Relaxed structures: amorphous La0.6Al0.4O1.29N0.14 on 4H-SiC

The learned potential PET-MAD made the insulator by melting and quenching. DFT then relaxed each cell, the stacks only partly.

A periodic stack with two interfaces, and hydrogen caps where the channel is cut (Al16C120H24La24N6O63Si120), relaxed in r2SCAN:
373
Lattice="9.2284 5.328 0 -9.2284 5.328 0 0 0 46.8642" pbc="T T T"
Si -4.631 2.706 0.02
Si -3.093 5.279 0.025
Si 3.062 5.329 0.008
Si -4.367 8.012 0.005
Si 1.496 8.018 0.314
C -0.091 7.148 0.469
C -3.084 1.809 0.605
C 0.029 1.756 0.564
C -4.642 4.441 0.642
C -1.53 4.433 0.642
C -7.729 4.466 0.618
C 1.518 4.465 0.583
C 4.607 4.466 0.623
C 7.639 4.468 0.574
C -6.078 7.137 0.559
C 3.051 7.114 0.638
C -3.074 6.978 0.799
Si -3.072 1.782 2.497
Si 0.004 1.768 2.473
Si -4.612 4.444 2.517
Si -1.535 4.435 2.51
Si 1.532 4.437 2.488
Si 4.612 4.438 2.506
Si 7.678 4.447 2.479
Si -7.699 4.452 2.533
Si -6.125 7.115 2.474
Si -0.028 7.112 2.508
Si -3.078 7.08 2.591
Si 3.079 7.104 2.551
C -1.538 0.888 3.142
C 1.538 0.888 3.142
C -6.152 3.552 3.142
C -3.076 3.552 3.142
C 0 3.552 3.142
C 3.076 3.552 3.142
C 6.152 3.552 3.142
C -4.614 6.216 3.142
C -1.538 6.216 3.142
C 1.538 6.216 3.142
C 4.614 6.216 3.142
C 0 8.88 3.142
Si -1.538 0.888 5.036
Si 1.538 0.888 5.036
Si -6.152 3.552 5.036
Si -3.076 3.552 5.036
Si 0 3.552 5.036
Si 3.076 3.552 5.036
Si 6.152 3.552 5.036
Si -4.614 6.216 5.036
Si -1.538 6.216 5.036
Si 1.538 6.216 5.036
Si 4.614 6.216 5.036
Si 0 8.88 5.036
C -3.076 1.776 5.666
C 0 1.776 5.666
C 3.076 1.776 5.666
C -7.69 4.44 5.666
C -4.614 4.44 5.666
C -1.538 4.44 5.666
C 1.538 4.44 5.666
C 4.614 4.44 5.666
C 7.69 4.44 5.666
C -3.076 7.104 5.666
C 0 7.104 5.666
C 3.076 7.104 5.666
Si -3.076 1.776 7.554
Si 0 1.776 7.554
Si 3.076 1.776 7.554
Si -7.69 4.44 7.554
Si -4.614 4.44 7.554
Si -1.538 4.44 7.554
Si 1.538 4.44 7.554
Si 4.614 4.44 7.554
Si 7.69 4.44 7.554
Si -3.076 7.104 7.554
Si 0 7.104 7.554
Si 3.076 7.104 7.554
C 0 0 8.178
C -4.614 2.664 8.178
C -1.538 2.664 8.178
C 1.538 2.664 8.178
C 4.614 2.664 8.178
C -6.152 5.328 8.178
C -3.076 5.328 8.178
C 0 5.328 8.178
C 3.076 5.328 8.178
C 6.152 5.328 8.178
C -1.538 7.992 8.178
C 1.538 7.992 8.178
Si 0 0 10.071
Si -4.614 2.664 10.071
Si -1.538 2.664 10.071
Si 1.538 2.664 10.071
Si 4.614 2.664 10.071
Si -6.152 5.328 10.071
Si -3.076 5.328 10.071
Si 0 5.328 10.071
Si 3.076 5.328 10.071
Si 6.152 5.328 10.071
Si -1.538 7.992 10.071
Si 1.538 7.992 10.071
C -3.076 1.776 10.702
C 0 1.776 10.702
C 3.076 1.776 10.702
C -7.69 4.44 10.702
C -4.614 4.44 10.702
C -1.538 4.44 10.702
C 1.538 4.44 10.702
C 4.614 4.44 10.702
C 7.69 4.44 10.702
C -3.076 7.104 10.702
C 0 7.104 10.702
C 3.076 7.104 10.702
H -3.076 1.776 11.772
H 0 1.776 11.772
H 3.076 1.776 11.772
H -7.69 4.44 11.772
H -4.614 4.44 11.772
H -1.538 4.44 11.772
H 1.538 4.44 11.772
H 4.614 4.44 11.772
H 7.69 4.44 11.772
H -3.076 7.104 11.772
H 0 7.104 11.772
H 3.076 7.104 11.772
H -3.076 1.776 15.632
H 0 1.776 15.632
H 3.076 1.776 15.632
H -7.69 4.44 15.632
H -4.614 4.44 15.632
H -1.538 4.44 15.632
H 1.538 4.44 15.632
H 4.614 4.44 15.632
H 7.69 4.44 15.632
H -3.076 7.104 15.632
H 0 7.104 15.632
H 3.076 7.104 15.632
C -3.076 1.776 16.702
C 0 1.776 16.702
C 3.076 1.776 16.702
C -7.69 4.44 16.702
C -4.614 4.44 16.702
C -1.538 4.44 16.702
C 1.538 4.44 16.702
C 4.614 4.44 16.702
C 7.69 4.44 16.702
C -3.076 7.104 16.702
C 0 7.104 16.702
C 3.076 7.104 16.702
Si 0 0 17.333
Si -4.614 2.664 17.333
Si -1.538 2.664 17.333
Si 1.538 2.664 17.333
Si 4.614 2.664 17.333
Si -6.152 5.328 17.333
Si -3.076 5.328 17.333
Si 0 5.328 17.333
Si 3.076 5.328 17.333
Si 6.152 5.328 17.333
Si -1.538 7.992 17.333
Si 1.538 7.992 17.333
C 0 0 19.227
C -4.614 2.664 19.227
C -1.538 2.664 19.227
C 1.538 2.664 19.227
C 4.614 2.664 19.227
C -6.152 5.328 19.227
C -3.076 5.328 19.227
C 0 5.328 19.227
C 3.076 5.328 19.227
C 6.152 5.328 19.227
C -1.538 7.992 19.227
C 1.538 7.992 19.227
Si -3.076 1.776 19.85
Si 0 1.776 19.85
Si 3.076 1.776 19.85
Si -7.69 4.44 19.85
Si -4.614 4.44 19.85
Si -1.538 4.44 19.85
Si 1.538 4.44 19.85
Si 4.614 4.44 19.85
Si 7.69 4.44 19.85
Si -3.076 7.104 19.85
Si 0 7.104 19.85
Si 3.076 7.104 19.85
C -3.076 1.776 21.738
C 0 1.776 21.738
C 3.076 1.776 21.738
C -7.69 4.44 21.738
C -4.614 4.44 21.738
C -1.538 4.44 21.738
C 1.538 4.44 21.738
C 4.614 4.44 21.738
C 7.69 4.44 21.738
C -3.076 7.104 21.738
C 0 7.104 21.738
C 3.076 7.104 21.738
Si -1.538 0.888 22.369
Si 1.538 0.888 22.369
Si -6.152 3.552 22.369
Si -3.076 3.552 22.369
Si 0 3.552 22.369
Si 3.076 3.552 22.369
Si 6.152 3.552 22.369
Si -4.614 6.216 22.369
Si -1.538 6.216 22.369
Si 1.538 6.216 22.369
Si 4.614 6.216 22.369
Si 0 8.88 22.369
C -1.538 0.888 24.262
C 1.538 0.888 24.262
C -6.152 3.552 24.262
C -3.076 3.552 24.262
C 0 3.552 24.262
C 3.076 3.552 24.262
C 6.152 3.552 24.262
C -4.614 6.216 24.262
C -1.538 6.216 24.262
C 1.538 6.216 24.262
C 4.614 6.216 24.262
C 0 8.88 24.262
Si -3.069 1.772 24.92
Si -0.005 1.782 24.905
Si 3.072 1.773 24.863
Si -4.609 4.441 24.863
Si -1.532 4.434 24.927
Si 1.543 4.44 24.929
Si 4.617 4.447 24.898
Si 7.683 4.44 24.885
Si -3.071 7.097 24.867
Si 0.004 7.093 24.902
Si 3.071 7.096 24.898
Si 1.545 9.762 24.875
C -4.595 4.442 26.737
C -6.149 7.089 26.737
C -3.071 7.08 26.745
C -0.002 1.776 26.808
C -7.663 4.423 26.759
C -1.519 4.421 26.843
C 4.631 4.443 26.781
C 0.007 7.073 26.79
C 3.072 7.089 26.796
C 6.161 7.095 26.829
C -1.543 9.759 26.758
C 1.564 4.428 26.855
Si -6.131 5.316 27.314
Si -4.598 7.99 27.297
Si -1.551 7.965 27.336
Si 4.608 7.99 27.331
Si 0.011 10.642 27.317
Si 1.548 2.634 27.408
Si -3.052 5.318 27.39
Si 1.54 7.969 27.425
Si 0.019 5.302 27.517
Si 3.122 5.328 27.491
Si 6.16 5.315 27.486
Si -1.536 2.646 27.556
O -4.659 7.897 28.923
O 0.042 10.47 28.94
O -4.716 2.867 28.961
O -5.947 5.397 29.044
O -1.542 7.985 28.984
O 1.708 2.47 29.064
O -3.167 5.273 29.056
O 6.14 5.288 29.122
O 3.239 5.406 29.128
O 1.382 8.052 29.059
O -1.497 2.59 29.184
O 0.055 5.239 29.154
Al -0.096 8.81 29.581
Al -4.565 4.435 29.723
Al -6.019 7.084 29.728
La 1.908 4.434 30.799
La 4.831 6.702 30.822
La -3.353 8.718 30.799
La -0.599 1.033 30.898
La -1.45 5.107 31.004
O -0.579 9.225 31.157
N 3.53 2.25 31.379
O -4.253 3.961 31.361
O 6.565 5.624 31.898
O -2.338 7.047 31.897
O 3.485 5.45 32.147
O -0.974 3.112 32.19
O 0.623 5.874 32.255
O -7.897 5.647 32.387
Al 2.536 1.57 32.739
La 0.841 8.494 32.799
O 1.576 3.024 33.215
Al -2.174 7.424 33.609
Al -0.125 2.906 33.722
La -4.309 4.256 33.673
La 2.088 5.166 34.154
La 6.693 5.552 34.215
O -2.359 5.748 34.193
O -5.727 6.302 34.198
O 5.279 7.415 34.234
O -3.573 8.383 34.248
N -0.864 8.557 34.285
O 2.71 8.577 34.447
O -0.659 1.523 34.661
O -0.108 4.181 34.956
Al -4.821 7.513 35.166
Al -1.443 5.135 35.566
O 3.218 3.352 35.665
La -7.3 4.889 35.847
O -2.603 4.087 36.417
La 4.263 7.497 36.37
O 2.554 5.831 36.464
O -3.864 6.794 36.488
La -1.917 8.317 36.537
O -0.863 6.312 36.723
O 6.251 6.115 36.784
La -0.868 2.168 37.008
Al 2.828 4.182 37.141
N -5.42 4.375 37.088
O -0.006 10.643 37.094
Al -3.785 5.188 37.309
O 1.297 3.754 37.959
O 1.382 8.498 38.143
O 3.987 4.274 38.439
La 0.795 6.235 38.438
Al 0.071 9.62 38.571
N -1.617 8.919 38.822
O -3.353 5.167 39.007
La 5.867 5.439 39.075
O -1.491 1.634 39.28
La -5.997 4.413 39.572
O -8.423 5.218 39.853
O -5.822 6.709 40.019
O 4.828 7.431 40.035
La 2.302 3.473 40.204
N -0.621 5.617 40.288
La -2.334 7.226 40.351
Al -0.352 0.996 40.52
La -2.136 3.789 40.585
O 2.353 5.999 40.593
O 0.315 2.519 41.012
Al 3.647 6.997 41.297
Al -5.033 6.74 41.558
O -3.942 5.37 41.719
O 4.97 2.995 41.78
O 2.978 8.554 41.808
O 8.126 5.815 42.049
La 0.502 5.962 42.28
O -1.083 7.735 42.373
O 1.875 3.956 42.636
O 4.368 6.251 42.773
O -1.257 4.145 42.876
O -6.19 6.615 42.866
La 0.367 2.117 43.353
La -5.213 4.448 43.5
La -1.738 9.49 43.533
La 3.651 3.411 43.785
Al -1.59 4.447 44.537
Al 4.54 6.404 44.465
O -0.161 10.528 45.11
O 1.731 2.741 45.201
O -1.429 2.808 45.219
O -3.063 5.137 45.236
O -0.207 5.367 45.17
O 3.212 5.475 45.237
O 5.962 5.623 45.152
O 4.478 7.977 45.233
O -6.281 5.247 45.276
N -3.155 8.26 45.508
Si 9.176 5.309 46.73
Si 1.591 2.671 46.802
Si -0.031 5.337 46.799
Si 6.111 5.373 46.793
Si -1.861 8.04 46.797
Si -1.508 2.665 46.853
Si -6.161 5.347 46.851

A periodic stack with two interfaces, and hydrogen caps where the channel is cut (Al16C120H24La24N6O63Si120), relaxed in r2SCAN:
373
Lattice="9.2284 5.328 0 -9.2284 5.328 0 0 0 45.621" pbc="T T T"
Si -3.106 5.303 -0.001
Si 6.131 5.354 0.036
Si 1.578 7.998 0.023
Si 4.566 8.002 0.006
Si -1.539 2.646 0.057
Si 0.023 10.625 0.126
C -0.027 7.122 0.519
C -3.103 1.801 0.624
C 3.035 1.787 0.582
C -4.642 4.444 0.634
C -1.544 4.431 0.61
C 4.606 4.441 0.604
C 7.667 4.434 0.64
C 1.523 4.455 0.606
C -3.116 7.094 0.61
C -0.009 1.766 0.669
C 3.07 7.089 0.66
C 1.552 9.758 0.673
Si -3.083 1.784 2.522
Si 0.002 1.778 2.538
Si 3.068 1.778 2.497
Si -7.682 4.437 2.539
Si -4.621 4.441 2.514
Si -1.537 4.435 2.511
Si 1.537 4.443 2.499
Si 4.613 4.439 2.504
Si -3.084 7.103 2.505
Si -0.005 7.106 2.483
Si 3.076 7.099 2.524
Si -1.546 9.761 2.526
C -1.538 0.888 3.142
C 1.538 0.888 3.142
C -6.152 3.552 3.142
C -3.076 3.552 3.142
C 0 3.552 3.142
C 3.076 3.552 3.142
C 6.152 3.552 3.142
C -4.614 6.216 3.142
C -1.538 6.216 3.142
C 1.538 6.216 3.142
C 4.614 6.216 3.142
C 0 8.88 3.142
Si -1.538 0.888 5.036
Si 1.538 0.888 5.036
Si -6.152 3.552 5.036
Si -3.076 3.552 5.036
Si 0 3.552 5.036
Si 3.076 3.552 5.036
Si 6.152 3.552 5.036
Si -4.614 6.216 5.036
Si -1.538 6.216 5.036
Si 1.538 6.216 5.036
Si 4.614 6.216 5.036
Si 0 8.88 5.036
C -3.076 1.776 5.666
C 0 1.776 5.666
C 3.076 1.776 5.666
C -7.69 4.44 5.666
C -4.614 4.44 5.666
C -1.538 4.44 5.666
C 1.538 4.44 5.666
C 4.614 4.44 5.666
C 7.69 4.44 5.666
C -3.076 7.104 5.666
C 0 7.104 5.666
C 3.076 7.104 5.666
Si -3.076 1.776 7.554
Si 0 1.776 7.554
Si 3.076 1.776 7.554
Si -7.69 4.44 7.554
Si -4.614 4.44 7.554
Si -1.538 4.44 7.554
Si 1.538 4.44 7.554
Si 4.614 4.44 7.554
Si 7.69 4.44 7.554
Si -3.076 7.104 7.554
Si 0 7.104 7.554
Si 3.076 7.104 7.554
C 0 0 8.178
C -4.614 2.664 8.178
C -1.538 2.664 8.178
C 1.538 2.664 8.178
C 4.614 2.664 8.178
C -6.152 5.328 8.178
C -3.076 5.328 8.178
C 0 5.328 8.178
C 3.076 5.328 8.178
C 6.152 5.328 8.178
C -1.538 7.992 8.178
C 1.538 7.992 8.178
Si 0 0 10.071
Si -4.614 2.664 10.071
Si -1.538 2.664 10.071
Si 1.538 2.664 10.071
Si 4.614 2.664 10.071
Si -6.152 5.328 10.071
Si -3.076 5.328 10.071
Si 0 5.328 10.071
Si 3.076 5.328 10.071
Si 6.152 5.328 10.071
Si -1.538 7.992 10.071
Si 1.538 7.992 10.071
C -3.076 1.776 10.702
C 0 1.776 10.702
C 3.076 1.776 10.702
C -7.69 4.44 10.702
C -4.614 4.44 10.702
C -1.538 4.44 10.702
C 1.538 4.44 10.702
C 4.614 4.44 10.702
C 7.69 4.44 10.702
C -3.076 7.104 10.702
C 0 7.104 10.702
C 3.076 7.104 10.702
H -3.076 1.776 11.772
H 0 1.776 11.772
H 3.076 1.776 11.772
H -7.69 4.44 11.772
H -4.614 4.44 11.772
H -1.538 4.44 11.772
H 1.538 4.44 11.772
H 4.614 4.44 11.772
H 7.69 4.44 11.772
H -3.076 7.104 11.772
H 0 7.104 11.772
H 3.076 7.104 11.772
H -3.076 1.776 15.632
H 0 1.776 15.632
H 3.076 1.776 15.632
H -7.69 4.44 15.632
H -4.614 4.44 15.632
H -1.538 4.44 15.632
H 1.538 4.44 15.632
H 4.614 4.44 15.632
H 7.69 4.44 15.632
H -3.076 7.104 15.632
H 0 7.104 15.632
H 3.076 7.104 15.632
C -3.076 1.776 16.702
C 0 1.776 16.702
C 3.076 1.776 16.702
C -7.69 4.44 16.702
C -4.614 4.44 16.702
C -1.538 4.44 16.702
C 1.538 4.44 16.702
C 4.614 4.44 16.702
C 7.69 4.44 16.702
C -3.076 7.104 16.702
C 0 7.104 16.702
C 3.076 7.104 16.702
Si 0 0 17.333
Si -4.614 2.664 17.333
Si -1.538 2.664 17.333
Si 1.538 2.664 17.333
Si 4.614 2.664 17.333
Si -6.152 5.328 17.333
Si -3.076 5.328 17.333
Si 0 5.328 17.333
Si 3.076 5.328 17.333
Si 6.152 5.328 17.333
Si -1.538 7.992 17.333
Si 1.538 7.992 17.333
C 0 0 19.227
C -4.614 2.664 19.227
C -1.538 2.664 19.227
C 1.538 2.664 19.227
C 4.614 2.664 19.227
C -6.152 5.328 19.227
C -3.076 5.328 19.227
C 0 5.328 19.227
C 3.076 5.328 19.227
C 6.152 5.328 19.227
C -1.538 7.992 19.227
C 1.538 7.992 19.227
Si -3.076 1.776 19.85
Si 0 1.776 19.85
Si 3.076 1.776 19.85
Si -7.69 4.44 19.85
Si -4.614 4.44 19.85
Si -1.538 4.44 19.85
Si 1.538 4.44 19.85
Si 4.614 4.44 19.85
Si 7.69 4.44 19.85
Si -3.076 7.104 19.85
Si 0 7.104 19.85
Si 3.076 7.104 19.85
C -3.076 1.776 21.738
C 0 1.776 21.738
C 3.076 1.776 21.738
C -7.69 4.44 21.738
C -4.614 4.44 21.738
C -1.538 4.44 21.738
C 1.538 4.44 21.738
C 4.614 4.44 21.738
C 7.69 4.44 21.738
C -3.076 7.104 21.738
C 0 7.104 21.738
C 3.076 7.104 21.738
Si -1.538 0.888 22.369
Si 1.538 0.888 22.369
Si -6.152 3.552 22.369
Si -3.076 3.552 22.369
Si 0 3.552 22.369
Si 3.076 3.552 22.369
Si 6.152 3.552 22.369
Si -4.614 6.216 22.369
Si -1.538 6.216 22.369
Si 1.538 6.216 22.369
Si 4.614 6.216 22.369
Si 0 8.88 22.369
C -1.538 0.888 24.262
C 1.538 0.888 24.262
C -6.152 3.552 24.262
C -3.076 3.552 24.262
C 0 3.552 24.262
C 3.076 3.552 24.262
C 6.152 3.552 24.262
C -4.614 6.216 24.262
C -1.538 6.216 24.262
C 1.538 6.216 24.262
C 4.614 6.216 24.262
C 0 8.88 24.262
Si -3.069 1.774 24.932
Si 0 1.777 24.895
Si -4.618 4.438 24.9
Si -1.531 4.429 24.882
Si 1.534 4.442 24.865
Si 4.629 4.436 24.916
Si 7.689 4.439 24.924
Si -6.141 7.109 24.879
Si -3.071 7.112 24.887
Si 0.002 7.102 24.89
Si 3.084 7.105 24.879
Si 1.535 9.764 24.883
C 1.544 4.452 26.746
C -6.116 7.119 26.748
C 3.104 7.109 26.749
C -3.041 1.78 26.84
C 0.023 1.784 26.799
C -4.617 4.447 26.824
C -1.506 4.415 26.751
C 4.652 4.428 26.807
C -3.035 7.107 26.762
C 0.026 7.098 26.771
C 1.54 9.755 26.757
C -1.526 9.769 26.858
Si 1.577 2.683 27.293
Si -3.03 5.325 27.296
Si 3.102 5.341 27.304
Si -9.202 5.331 27.4
Si 0.012 5.322 27.382
Si -6.186 5.357 27.355
Si -1.501 7.979 27.414
Si 1.573 7.973 27.403
Si 4.632 7.968 27.44
Si -1.503 2.672 27.513
Si 6.157 5.339 27.548
Si -4.54 7.957 27.512
O 3.018 5.238 28.936
O -2.877 5.361 28.927
O 1.723 2.72 29.011
O -0.103 5.324 29.045
O -6.382 5.484 29.001
O 1.614 7.934 29.017
O 0.156 0.105 29.059
O -1.429 7.809 29.084
O 4.582 7.954 29.071
O -1.383 2.699 29.154
O 6.179 5.398 29.175
N -4.556 7.913 29.224
Al 3.29 3.625 29.584
Al -1.521 6.148 29.715
Al 1.508 1.042 29.803
La -4.594 4.617 30.366
La 0.278 8.82 30.703
La 3.134 6.88 30.811
La -2.203 1.38 30.915
La 0.478 3.843 31.086
O 3.105 4.142 31.212
O -1.952 6.09 31.38
N 1.184 1.428 31.508
O 2.495 9.213 31.482
O 0.893 6.692 31.633
La -3.573 8.048 31.61
O -3.913 2.795 31.91
O -1.556 9.734 31.996
O -4.564 5.945 32.285
O -1.15 3.048 32.452
Al 3.162 4.363 32.955
La -6.721 5.568 33.057
O 3.283 6.123 33.1
La -2.744 4.635 33.316
O 1.469 4.088 33.374
N 4.519 3.39 33.592
Al -1.137 9.866 33.714
La 0.917 6.499 33.929
O -8.829 5.301 34.327
O -1.103 8.173 34.328
O 6.974 5.742 34.358
La 0.044 2.547 34.451
O 2.359 8.407 34.715
O -0.962 4.693 34.763
La 4.432 7.252 34.807
N -3.751 4.137 35.587
La 4.336 3.437 35.774
O 2.864 5.668 35.955
O -5.975 6.339 35.986
Al -1.403 7.743 36.036
Al 7.103 5.624 36.089
La 1.491 9.653 36.312
Al -4.399 5.63 36.437
O -3.04 7.035 36.447
O 1.002 3.62 36.498
O 5.446 5.653 36.619
O -1.286 1.745 36.667
N 0.023 6.679 36.65
O -1.27 9.466 36.735
Al 1.366 5.337 36.78
La -1.633 4.359 37.005
O -4.421 5.469 38.246
O 2.532 8.19 38.295
O 4.147 3.492 38.437
La 1.976 2.694 38.534
O 1.74 5.232 38.534
La 4.029 5.914 38.501
O -7.966 5.62 38.578
La -0.974 0.959 38.863
La 0.381 7.244 38.961
O -0.482 3.162 39.173
O -1.528 5.621 39.198
La -3.416 7.253 39.374
La -6.051 4.552 39.66
O 6.132 5.73 39.744
O -1.346 8.619 40.164
Al -0.6 4.506 40.387
O -6.266 6.972 40.624
Al 6.966 4.607 40.884
O 0.374 5.956 41.015
O 3.624 6.203 41.007
O 0.69 3.418 41.576
N 8.045 5.896 41.642
O -3.183 6.612 41.726
O 1.913 9.255 41.728
O 5.6 3.926 41.766
O -4.62 4.003 41.801
O -1.731 4.123 41.818
La 5.396 6.966 41.981
La 2.931 4.256 42.062
La 1.41 0.998 42.174
Al -3.205 4.973 42.329
La 0.117 7.613 42.429
Al -3.334 7.922 42.891
Al -0.328 3.709 43.012
Al -6.081 3.712 43.069
Al 7.846 6.013 43.391
O 1.299 2.76 43.95
O -0.075 5.236 43.921
O -1.821 8.042 43.907
O -1.399 2.481 43.971
O 4.523 2.667 43.952
O -3.115 5.248 44.022
O -6.234 5.26 43.959
O 3.119 5.36 43.965
O 6.287 5.523 44.018
O 1.772 8.085 44.014
O 4.428 8.055 43.985
O 0.018 10.613 44.105
Si 1.489 2.687 45.593
Si 4.568 2.665 45.594
Si -6.17 5.336 45.609
Si -0.015 5.32 45.574
Si 3.07 5.338 45.581
Si -1.62 8.003 45.586
